Relaxed structures from a DFT study of a Ga vacancy near the interface of Al2O3 on GaN(0001)

They can include metastable forms and reference structures, such as a clean host or a free molecule. Learned potentials proposed many of the starting structures, and made any amorphous part.

A periodic cell (Al104Ga149H8N150O158, charge -2, net moment 1 μB), relaxed in HSE06:
569
Lattice="11.037 11.47 0 -11.92 11.47 0 -0.3313 -0.3754 23.6772" pbc="T T T"
N -3.614 5.501 0.044
N 0.801 10.085 0.044
N -4.05 16.962 0.007
N 0.352 21.56 0.041
N 2.513 4.002 0.051
N -0.522 4.785 0.13
N 4.758 6.256 0.148
N 6.96 8.573 0.122
N -3.17 13.924 0.113
N 8.301 13.929 0.118
N 2.087 15.476 0.084
N -0.96 16.255 0.135
N 0.335 1.688 0.198
N 1.69 7.057 0.246
N -4.513 8.557 0.155
N -7.572 9.369 0.192
N 3.911 9.362 0.179
N -5.375 11.644 0.237
N 6.099 11.649 0.241
N -0.099 13.156 0.203
N 4.307 17.741 0.176
N -1.426 7.831 0.293
N -2.316 10.888 0.287
N 9.155 10.89 0.282
N 1.242 18.535 0.263
N -1.877 19.303 0.296
Ga -6.754 12.971 0.69
Ga 4.723 12.954 0.682
Ga -9.759 13.679 0.721
Ga 1.72 13.664 0.71
Ga -4.568 15.219 0.674
Ga 6.918 15.21 0.68
Ga -0.998 3.007 0.78
Ga 1.239 5.236 0.807
Ga -1.895 6.003 0.809
Ga -4.92 6.754 0.777
Ga 3.515 7.542 0.794
Ga 0.358 8.347 0.842
Ga -5.808 9.837 0.834
Ga 5.675 9.822 0.831
Ga -8.934 10.639 0.75
Ga 2.558 10.618 0.751
Ga -0.505 11.334 0.808
Ga -1.444 14.48 0.783
Ga -7.605 15.934 0.787
Ga 3.871 15.943 0.758
Ga 0.782 16.715 0.814
Ga -2.361 17.473 0.823
Ga -5.36 18.225 0.812
Ga 3.037 19.051 0.827
Ga -0.107 19.83 0.844
Ga -0.957 22.81 0.807
Ga -2.787 9.084 0.888
Ga 8.668 9.077 0.9
Ga -3.617 12.205 0.858
Ga 7.863 12.199 0.859
N -7.665 15.802 2.635
N 2.08 2.179 2.678
N -0.983 2.974 2.728
N 1.217 5.255 2.745
N -4.946 6.788 2.736
N 3.258 7.742 2.684
N -8.937 10.624 2.711
N 2.546 10.637 2.715
N -0.516 11.371 2.748
N 10.953 11.377 2.745
N -6.716 12.887 2.666
N 4.747 12.921 2.67
N 1.675 13.678 2.679
N -1.411 14.438 2.73
N -4.518 15.198 2.663
N 6.954 15.205 2.678
N 3.87 15.965 2.718
N -5.227 18.322 2.659
N -1.867 6.016 2.758
N 0.35 8.329 2.776
N -2.753 9.092 2.81
N 8.744 9.125 2.814
N -5.824 9.848 2.767
N 5.66 9.871 2.764
N -3.621 12.161 2.782
N 7.851 12.174 2.784
N 0.8 16.733 2.752
N -2.278 17.471 2.761
N 2.998 19.037 2.762
N -0.085 19.804 2.775
Ga 2.591 3.982 3.349
Ga -8.48 12.427 3.331
Ga 2.995 12.416 3.349
Ga -6.309 14.738 3.313
Ga 5.202 14.69 3.338
Ga -4.129 17.002 3.345
Ga 0.353 1.695 3.365
Ga -0.532 4.745 3.392
Ga -3.636 5.502 3.364
Ga 1.65 7.005 3.43
Ga -1.421 7.804 3.396
Ga 6.953 8.528 3.395
Ga -4.52 8.57 3.408
Ga -7.609 9.366 3.372
Ga 3.907 9.395 3.407
Ga 0.806 10.107 3.408
Ga -2.295 10.888 3.402
Ga 9.185 10.889 3.406
Ga -5.409 11.659 3.368
Ga 6.077 11.657 3.372
Ga -0.087 13.168 3.364
Ga -3.205 13.971 3.368
Ga 8.286 13.959 3.376
Ga 2.112 15.451 3.367
Ga -0.975 16.221 3.392
Ga 4.322 17.749 3.361
Ga 1.228 18.519 3.396
Ga -1.879 19.27 3.382
Ga 0.354 21.587 3.402
N 0.345 1.693 5.326
N 2.532 3.981 5.321
N -0.538 4.751 5.348
N -3.63 5.519 5.317
N -1.419 7.81 5.346
N 6.975 8.602 5.35
N -7.61 9.358 5.326
N 3.867 9.376 5.341
N -5.399 11.651 5.321
N 6.078 11.659 5.324
N -8.494 12.408 5.3
N 2.983 12.415 5.31
N -0.091 13.164 5.323
N -3.179 13.943 5.328
N 8.298 13.945 5.334
N -6.276 14.696 5.289
N 5.203 14.699 5.3
N 2.102 15.457 5.326
N -0.97 16.219 5.348
N -4.067 16.989 5.311
N 4.319 17.763 5.316
N 1.226 18.514 5.346
N -1.855 19.28 5.341
N 0.345 21.578 5.349
N 1.652 7.044 5.36
N -4.511 8.588 5.351
N 0.786 10.108 5.353
N -2.291 10.882 5.351
N 9.189 10.89 5.356
N 4.745 6.317 5.497
Ga 4.323 4.551 5.876
Ga 6.49 6.792 5.909
Ga 3.453 7.554 5.949
Ga -6.732 12.937 5.935
Ga -4.527 15.223 5.937
Ga 3.875 15.973 5.929
Ga -0.086 -0.08 5.994
Ga 2.11 2.212 5.965
Ga -0.966 2.964 5.98
Ga -4.07 3.74 5.954
Ga 1.238 5.254 5.991
Ga -1.864 6.024 5.968
Ga -4.947 6.798 5.952
Ga -8.047 7.572 5.952
Ga 0.347 8.321 5.994
Ga -2.733 9.095 5.975
Ga 8.739 9.09 5.966
Ga -5.844 9.876 5.957
Ga 5.644 9.862 5.962
Ga -8.932 10.639 5.968
Ga 2.548 10.632 5.982
Ga -0.527 11.387 5.993
Ga -3.632 12.16 5.957
Ga 7.849 12.152 5.964
Ga 4.747 12.918 5.951
Ga 1.663 13.675 5.977
Ga -1.416 14.437 5.975
Ga 0.782 16.733 5.988
Ga -2.323 17.494 5.953
Ga -0.102 19.793 5.982
N 2.092 2.197 7.936
N -0.961 2.954 7.945
N -4.066 3.744 7.906
N 4.304 4.488 7.879
N -1.873 6.024 7.921
N -4.938 6.816 7.899
N 6.567 6.825 7.908
N -8.051 7.576 7.904
N 3.399 7.602 7.934
N 0.338 8.319 7.95
N -2.717 9.094 7.928
N -5.846 9.881 7.906
N 5.632 9.888 7.915
N -8.945 10.631 7.922
N 2.53 10.641 7.933
N -3.625 12.142 7.914
N 7.851 12.145 7.921
N -6.744 12.917 7.892
N 4.733 12.927 7.901
N 1.655 13.676 7.941
N -1.4 14.423 7.942
N -4.506 15.211 7.9
N 3.872 15.986 7.875
N -2.305 17.492 7.914
N -0.092 19.785 7.941
N -3.149 20.568 7.925
N 1.213 5.262 7.969
N -11.993 11.377 7.954
N -0.515 11.378 7.952
N 0.779 16.733 7.963
Ga 4.768 6.301 8.414
Ga -2.741 2.456 8.537
Ga 2.577 3.978 8.536
Ga -6.711 6.304 8.489
Ga -4.502 8.62 8.513
Ga 6.981 8.612 8.506
Ga -7.615 9.37 8.534
Ga 3.861 9.368 8.544
Ga -5.409 11.677 8.544
Ga -3.188 13.931 8.53
Ga -6.292 14.71 8.492
Ga 5.193 14.708 8.504
Ga 2.129 15.453 8.543
Ga -4.079 17.005 8.544
Ga 0.352 1.672 8.625
Ga -0.571 4.751 8.576
Ga -3.636 5.531 8.557
Ga 1.675 7.061 8.579
Ga -1.415 7.792 8.585
Ga -10.687 10.086 8.607
Ga 0.791 10.086 8.613
Ga -2.285 10.885 8.573
Ga 9.195 10.88 8.572
Ga 6.069 11.673 8.554
Ga -8.496 12.408 8.574
Ga 2.98 12.407 8.585
Ga -0.095 13.144 8.626
Ga -1.017 16.222 8.572
Ga 1.234 18.53 8.571
Ga -1.856 19.259 8.574
N -6.696 6.325 10.415
N 4.783 6.321 10.383
N -4.49 8.672 10.447
N 6.992 8.677 10.447
N -6.287 14.723 10.43
N 5.188 14.733 10.432
N -2.74 2.463 10.476
N 2.595 3.977 10.508
N -3.667 5.539 10.521
N -1.41 7.757 10.542
N -7.625 9.381 10.478
N 3.854 9.385 10.49
N -2.258 10.889 10.524
N 9.219 10.89 10.524
N -5.429 11.72 10.495
N 6.044 11.727 10.508
N -8.521 12.4 10.537
N 2.956 12.403 10.544
N -3.178 13.93 10.473
N 2.159 15.452 10.507
N -4.101 17.002 10.519
N -1.848 19.225 10.536
N 0.345 1.639 10.63
N -0.607 4.748 10.556
N 1.692 7.03 10.571
N -10.673 10.021 10.576
N 0.805 10.022 10.583
N -0.096 13.11 10.627
N -1.042 16.217 10.552
N 1.258 18.503 10.56
Ga -4.088 3.724 11.047
Ga 4.379 4.565 11.046
Ga 1.223 5.217 11.001
Ga 6.508 6.873 11.039
Ga -4.531 15.193 11.044
Ga 0.78 16.691 11.002
Ga -1.005 2.932 11.137
Ga -4.966 6.878 11.068
Ga -7.989 7.594 11.079
Ga 3.498 7.582 11.061
Ga -2.704 9.114 11.087
Ga 8.774 9.111 11.082
Ga -5.847 9.931 11.056
Ga 5.634 9.925 11.056
Ga -1.448 14.404 11.137
Ga 3.934 16.033 11.072
Ga 2.125 2.22 11.201
Ga -8.939 10.621 11.204
Ga 2.541 10.617 11.21
Ga -3.638 12.149 11.16
Ga 7.84 12.147 11.162
Ga -6.769 12.994 11.156
Ga 4.704 12.999 11.167
Ga 1.68 13.69 11.201
Ga -0.103 19.71 11.246
Ga -1.945 6.024 11.269
Ga 0.341 8.238 11.253
Ga -11.988 11.272 11.289
Ga -0.508 11.274 11.291
Ga -2.388 17.493 11.263
H -3.595 12.11 12.701
H 7.882 12.117 12.702
O 1.084 5.029 12.836
O -4.891 7.402 12.832
O 6.588 7.381 12.817
O 0.65 16.504 12.836
O -7.592 7.522 12.882
O 3.889 7.501 12.872
O -2.399 8.972 12.92
O -6.147 10.011 12.874
O 5.342 9.987 12.877
O -7.1 13.37 12.943
O 4.346 13.43 12.936
O -4.609 14.841 12.872
O 6.868 14.851 12.873
O -7.177 16.225 12.917
O 4.317 16.259 12.923
O -2.842 20.43 12.915
O 1.84 2.462 13.048
O 1.393 13.935 13.043
O -1.091 3.006 13.079
O -2.449 6.144 13.135
O -0.24 10.713 13.092
O -8.924 10.845 13.094
O 2.564 10.844 13.103
O -1.53 14.479 13.079
O -2.881 17.607 13.135
O -0.687 22.172 13.087
O 0.223 7.858 13.171
O -0.213 19.325 13.162
Al -3.779 19.14 13.646
Al -3.332 7.684 13.66
Al -6.325 14.762 13.739
Al 5.154 14.788 13.744
Al 0.504 3.588 13.783
Al -6.181 8.401 13.801
Al 5.302 8.367 13.791
Al 0.063 15.063 13.786
Al -2.762 2.907 13.879
Al 4.028 6.068 13.902
Al 0.831 6.377 13.937
Al -7.312 10.916 13.934
Al 4.175 10.867 13.936
Al -3.203 14.378 13.882
Al 3.588 17.56 13.912
Al 0.39 17.85 13.938
Al -0.904 9.213 14.063
Al -1.351 20.67 14.061
Al -10.354 11.136 14.302
Al 1.13 11.149 14.309
Al -9.098 13.87 14.544
Al 2.396 13.878 14.525
O 8.199 12.804 14.74
O -0.299 5.238 14.826
O 2.428 6.199 14.75
O 6.971 8.612 14.841
O -3.272 12.806 14.75
O -0.733 16.708 14.83
O 1.987 17.677 14.754
Al -2.147 5.744 14.914
O -4.508 8.631 14.851
Al -2.585 17.213 14.916
O 5.088 6.853 15.045
O -7.224 9.435 14.968
O 4.26 9.405 14.973
O -6.395 11.943 15.028
O 5.073 11.941 15.001
O -7.801 15.034 15.014
O 3.675 15.061 15.006
O -6.396 6.879 15.055
O -1.843 7.63 15.104
O -2.273 19.099 15.104
O 0.404 0.787 15.155
O -2.517 4.026 15.175
O 0.709 9.64 15.238
O 9.44 10.248 15.203
O -2.032 10.254 15.213
O -8.887 12.22 15.231
O 2.582 12.234 15.236
O -0.032 12.264 15.164
O -5.267 14.448 15.224
O 6.204 14.45 15.223
O -2.951 15.495 15.178
O 0.265 21.1 15.236
O 1.337 3.147 15.359
Al -1.78 11.981 15.363
Al 9.692 11.974 15.351
O 0.909 14.622 15.354
Al -4.902 12.648 15.593
Al 6.568 12.641 15.576
O -3.961 5.946 15.664
O -4.395 17.411 15.665
Al -3.509 9.643 15.937
Al 7.964 9.633 15.925
Al -4.977 7.333 16.119
Al 6.499 7.32 16.115
Al -4.021 4.223 16.289
Al -4.459 15.691 16.294
Al 2.419 6.484 16.501
O 7.248 11.087 16.532
Al -7.428 12.314 16.514
Al 4.045 12.312 16.496
Al 1.98 17.964 16.504
Al 0.609 1.961 16.628
Al -0.168 5.057 16.627
O -4.218 11.096 16.552
Al 0.185 13.445 16.63
Al -0.603 16.539 16.633
Al -7.408 9.161 16.655
Al 4.066 9.151 16.662
Al -7.571 15.417 16.742
Al 3.902 15.428 16.733
O -1.169 1.441 16.82
O -8.893 8.22 16.833
O 2.577 8.213 16.834
O -1.592 12.918 16.834
O 0.747 6.481 16.893
Al 0.974 9.102 16.888
O 0.308 17.968 16.895
Al 0.531 20.568 16.89
O -1.755 5.825 16.951
Al -1.864 7.608 17.023
O -2.191 17.3 16.955
Al -2.304 19.083 17.022
O -3.51 8.28 17.078
O 7.967 8.276 17.072
O -5.768 12.906 17.21
O 5.703 12.896 17.192
O 5.323 8.047 17.343
O -6.152 8.058 17.349
O -8.105 13.83 17.321
O 3.378 13.838 17.301
O 3.233 5.212 17.404
O -0.712 8.897 17.436
O -5.994 15.979 17.384
O 5.479 15.984 17.377
O 2.791 16.69 17.41
O -1.156 20.375 17.437
O -0.03 3.544 17.5
O -7.499 10.749 17.461
O 3.969 10.75 17.451
O -0.447 15.026 17.504
O -2.974 3.82 17.768
O -3.404 15.289 17.768
Al -1.913 2.46 18.017
Al -2.352 13.929 18.026
Al -4.768 11.833 18.075
Al 6.709 11.825 18.057
O -10.458 12.833 18.095
O 1.055 12.858 18.111
O -9.931 9.848 18.474
O 1.547 9.855 18.472
Al -2.416 5.355 18.694
O -3.415 12.65 18.749
O 8.052 12.652 18.739
Al -2.854 16.83 18.696
O -1.785 7.215 18.992
Al -8.563 13.808 19.035
Al 2.876 13.8 18.993
O -2.221 18.694 18.994
Al -6.411 7.686 19.066
Al 5.067 7.68 19.065
Al -1.204 9.307 19.119
Al -1.651 20.773 19.124
O -5.571 10.794 19.25
O 5.903 10.795 19.235
Al -10.394 11.449 19.2
Al 1.089 11.452 19.204
Al -6.016 16.117 19.224
Al 5.453 16.114 19.206
O 2.139 3.671 19.334
O 8.676 10.122 19.338
O -0.632 11.022 19.314
O 1.697 15.15 19.348
O -1.078 22.485 19.332
Al 0.311 3.463 19.377
O -0.766 4.962 19.425
Al 2.928 5.321 19.372
O -6.829 6.017 19.416
O 4.647 6.013 19.403
O -7.739 8.814 19.422
O 3.738 8.816 19.404
O -2.796 10.117 19.36
Al -7.393 10.652 19.36
Al 4.086 10.652 19.353
Al -0.13 14.947 19.384
O -1.201 16.44 19.427
Al 2.489 16.795 19.378
O -0.924 2.197 19.497
O 1.672 6.645 19.454
O -1.352 13.671 19.5
O 1.235 18.116 19.462
Al 1.937 8.447 19.649
O -8.534 12.067 19.582
O 2.949 12.075 19.593
O -3.939 5.204 19.708
Al -2.056 11.975 19.685
Al 9.412 11.971 19.677
O -7.086 14.743 19.686
O 4.371 14.751 19.684
O -4.367 16.68 19.703
Al 1.494 19.92 19.657
Al -0.2 6.662 19.808
Al -0.641 18.138 19.818
O -4.989 8.104 19.944
O 6.493 8.105 19.928
Al -4.365 9.692 19.875
Al 7.111 9.692 19.861
O 0.109 8.495 20.076
O -0.33 19.967 20.081
O -10.337 11.186 21.136
O 1.139 11.191 21.137
O 0.535 3.635 21.29
O 3.055 5.13 21.282
O -7.509 10.624 21.319
O 3.971 10.621 21.312
O -5.164 13.567 21.326
O 0.1 15.11 21.308
O 2.613 16.604 21.304
O -2.592 12.097 21.413
O 8.868 12.101 21.407
O 6.294 13.581 21.352
O -0.707 6.311 21.547
O -9.443 8.654 21.473
O 2.038 8.658 21.462
O -8.526 13.75 21.509
O 2.96 13.755 21.545
O -6.103 16.252 21.501
O 5.366 16.255 21.536
O -2.512 3.86 21.588
O -4.229 9.756 21.64
O 7.242 9.768 21.621
Al -6.654 14.413 21.588
Al 4.801 14.423 21.574
O -2.939 15.325 21.576
O -1.146 17.785 21.554
Al -3.872 5.132 21.662
O -3.458 6.924 21.728
O -6.652 7.647 21.748
O 4.823 7.643 21.717
O -1.445 9.261 21.744
Al -8.763 11.927 21.692
Al 2.722 11.923 21.685
Al -4.306 16.605 21.672
O -3.897 18.402 21.713
O -1.895 20.734 21.737
Al 0.481 9.595 21.776
Al 0.032 21.069 21.775
Al 2.236 3.644 21.863
Al -0.866 4.515 21.93
Al -4.847 8.072 21.899
Al 6.63 8.075 21.892
Al -3.563 13.611 21.91
Al 7.906 13.607 21.912
Al 1.795 15.117 21.874
Al -1.309 15.991 21.94
Al 4.485 5.89 21.982
Al -7.82 9.01 22.017
Al 3.666 9.002 22.009
Al 4.037 17.372 21.995
Al -1.847 7.524 22.148
Al -2.707 10.477 22.148
Al 8.761 10.477 22.146
Al -2.297 18.996 22.153
H -0.017 1.294 22.857
H 1.344 6.699 22.906
H -5.67 11.242 22.896
H 5.808 11.24 22.9
H -0.456 12.76 22.862
H 0.905 18.187 22.922
N -6.651 14.333 23.612
N -8.825 11.989 23.654
N 2.655 11.981 23.655
N 4.817 14.341 23.656
